Relaxed point defects in CaPd3 (P63/mmc)

Each is one defect in a periodic cell, named by the atoms that it adds and removes. Nearby atoms may have rearranged, and its site needn't be the most stable one. Unless it was free, the lattice is the bulk crystal's, which may come from another functional.

One interstitial C atom (CCa4Pd12), relaxed in r2SCAN with the lattice free:
17
Lattice="2.9178 5.0538 0 2.9178 -5.0538 0 0 0.0001 -9.5784" pbc="T T T"
Ca 2.918 4.972 -9.496
Ca 2.918 -1.766 -7.283
Pd 1.529 0.801 -7.19
Pd 4.307 0.801 -7.19
Pd 2.918 3.207 -7.19
Ca 2.918 4.972 -4.888
Pd 2.918 -0.063 -4.842
Pd 1.475 2.436 -4.842
Pd 4.361 2.436 -4.842
C 2.918 -1.766 -3.665
Pd 2.918 -3.417 -2.414
Pd 1.488 -0.941 -2.414
Pd 4.348 -0.941 -2.414
Ca 2.918 1.603 -2.352
Pd 2.918 -0.078 -0.029
Pd 1.462 2.444 -0.029
Pd 4.374 2.444 -0.029
